Relaxed structures: Ba0.5Sr0.5ZrO3/La0.5Y0.5LuO3 on Ba0.5Sr0.5HfO3(001)

Each layer is strained to the substrate's lattice, and an alloy is one ordered cell. In a superlattice, the layers' middles were held while the interfaces relaxed.

Bulk Ba0.5Sr0.5ZrO3, strained in its (001) plane, started from a⁻a⁻c⁺ tilts (Ba0.5Sr0.5ZrO3), relaxed in r2SCAN:
{"group": "P2_1/m", "cell": {"a": 5.844, "b": 8.358, "c": 5.844, "beta": 90.0}, "sites": [["Ba", "2e", 0.4929, 0.25, 0.0073], ["O", "2e", 0.0293, 0.75, 0.044], ["O", "2e", 0.4551, 0.75, 0.4716], ["O", "4f", 0.2196, 0.0362, 0.2804], ["O", "4f", 0.2754, 0.0005, 0.7754], ["Sr", "2e", 0.0086, 0.75, 0.4908], ["Zr", "2a", 0, 0, 0], ["Zr", "2d", 0.5, 0, 0.5]]}

Bulk Ba0.5Sr0.5ZrO3, strained in its (001) plane, started from a⁻a⁻c⁻ tilts (Ba0.5Sr0.5ZrO3), relaxed in r2SCAN:
{"group": "P2/c", "cell": {"a": 5.844, "b": 5.844, "c": 8.395, "beta": 90.17}, "sites": [["Ba", "2f", 0.5, 0.4998, 0.25], ["O", "2e", 0, 0.4682, 0.25], ["O", "2f", 0.5, 0.0215, 0.25], ["O", "4g", 0.2076, 0.2077, 0.5131], ["O", "4g", 0.2857, 0.2858, 0.9892], ["Sr", "2e", 0, 0.007, 0.25], ["Zr", "2c", 0, 0.5, 0], ["Zr", "2d", 0.5, 0, 0]]}

Bulk La0.5Y0.5LuO3, strained in its (001) plane, started from a⁻a⁻c⁺ tilts (La0.5Y0.5LuO3), relaxed in r2SCAN:
{"group": "P2_1/m", "cell": {"a": 5.844, "b": 8.275, "c": 5.844, "beta": 90.0}, "sites": [["La", "2e", 0.4912, 0.25, 0.0482], ["Lu", "2a", 0, 0, 0], ["Lu", "2d", 0.5, 0, 0.5], ["O", "2e", 0.1164, 0.75, 0.0756], ["O", "2e", 0.3561, 0.75, 0.5489], ["O", "4f", 0.1873, 0.0734, 0.3142], ["O", "4f", 0.3091, 0.0624, 0.8087], ["Y", "2e", 0.0143, 0.25, 0.5472]]}

Bulk La0.5Y0.5LuO3, strained in its (001) plane, started from a⁻a⁻c⁻ tilts (La0.5Y0.5LuO3), relaxed in r2SCAN:
{"group": "Pmma", "cell": {"a": 8.425, "b": 5.844, "c": 5.844}, "sites": [["La", "2e", 0.25, 0, 0.4752], ["Lu", "2a", 0, 0, 0], ["Lu", "2d", 0, 0.5, 0.5], ["O", "2e", 0.25, 0, 0.8684], ["O", "2f", 0.25, 0.5, 0.6568], ["O", "8l", 0.0822, 0.2556, 0.2456], ["Y", "2f", 0.25, 0.5, 0.0428]]}

A superlattice of the two layers (5 Ba, 7 La, 13 Lu, 72 O, 6 Sr, 6 Y and 11 Zr atoms), relaxed in r2SCAN:
120
Lattice="5.844 0 0 0 5.844 0 0 0 49.8804" pbc="T T T"
O 4.062 1 0.101
O 4.864 3.969 0.293
O 0.26 0.156 2.063
O 2.575 2.84 2.122
Ba 2.95 5.738 2.12
Sr 0.044 2.782 2.198
O 4.535 4.201 3.901
O 4.255 1.304 4.085
Zr 2.909 2.895 4.175
Zr 0 5.805 4.186
O 1.57 4.475 4.289
O 1.294 1.587 4.485
Ba 2.89 0.032 6.275
O 3.205 3.047 6.274
Sr 5.806 2.972 6.277
O 5.642 5.603 6.271
O 1.284 1.638 8.056
Zr 0 0 8.358
O 4.235 1.313 8.362
Zr 2.922 2.922 8.358
O 1.609 4.531 8.354
O 4.56 4.206 8.661
O 0.171 0.257 10.448
O 2.66 2.756 10.448
Sr 0.05 2.868 10.448
Ba 2.963 5.801 10.448
O 4.56 4.206 12.235
Zr 0 0 12.537
O 4.235 1.313 12.533
Zr 2.922 2.922 12.537
O 1.609 4.531 12.542
O 1.284 1.638 12.84
Ba 2.881 0.043 14.627
Sr 5.794 2.976 14.627
O 3.184 3.088 14.627
O 5.673 5.587 14.627
O 1.287 1.624 16.421
O 1.6 4.522 16.632
Zr 2.901 2.922 16.721
Zr 0.001 5.818 16.722
O 4.255 1.334 16.804
O 4.543 4.209 17.005
Sr 0.001 2.79 18.739
O 0.266 0.165 18.805
O 2.566 2.869 18.813
Ba 2.949 5.788 18.797
O 4.645 4.16 20.513
O 4.247 1.291 20.669
Zr 5.833 0.012 20.916
Zr 2.989 2.964 20.909
O 1.356 1.602 21.231
O 1.714 4.609 21.243
O 3.452 2.765 22.902
Sr 0.066 3.093 22.946
O 5.287 5.66 22.912
La 2.874 0.287 22.991
O 1.306 1.659 24.436
O 1.942 4.781 24.612
Lu 2.915 2.915 25.079
Lu 0.08 5.812 25.07
O 4.17 1.175 25.552
O 4.799 3.996 25.62
O 0.723 0.432 27.135
Y 5.719 2.62 27.134
O 2.061 3.213 27.121
La 3.014 5.579 27.068
O 4.712 4.049 28.547
O 4.09 1.176 28.601
Lu 2.91 2.933 29.179
Lu 0.008 5.843 29.184
O 1.788 4.713 29.741
O 1.101 1.832 29.807
La 2.866 0.284 31.265
O 3.768 2.632 31.253
Y 0.09 3.201 31.264
O 5.156 5.404 31.258
O 1.094 1.836 32.722
O 1.806 4.726 32.813
Lu 0 0 33.33
Lu 2.922 2.922 33.33
O 4.038 1.118 33.846
O 4.75 4.008 33.937
O 0.68 0.442 35.398
Y 5.761 2.646 35.398
O 2.081 3.208 35.398
La 2.974 5.562 35.398
O 4.75 4.008 36.86
O 4.038 1.118 36.951
Lu 0 0 37.467
Lu 2.922 2.922 37.467
O 1.806 4.726 37.984
O 1.094 1.836 38.075
La 2.87 0.282 39.536
O 3.763 2.636 39.536
Y 0.083 3.198 39.536
O 5.164 5.402 39.536
O 1.104 1.84 40.983
O 1.811 4.74 41.091
Lu 0.01 0.012 41.609
Lu 2.91 2.932 41.61
O 4.088 1.177 42.168
O 4.73 4.044 42.206
O 0.708 0.466 43.673
Y 5.709 2.651 43.656
O 2.051 3.208 43.666
La 2.997 5.572 43.691
O 4.735 4.056 45.108
O 4.092 1.172 45.215
Lu 0.038 0.01 45.719
Lu 2.899 2.94 45.72
O 1.907 4.824 46.153
O 1.111 1.856 46.456
La 2.889 0.292 47.797
O 3.727 2.686 47.77
O 5.263 5.422 47.816
Y 0.042 3.163 47.954
O 1.136 1.678 49.379
O 1.69 4.625 49.356
Zr 5.806 5.815 49.844
Lu 2.991 2.924 49.854
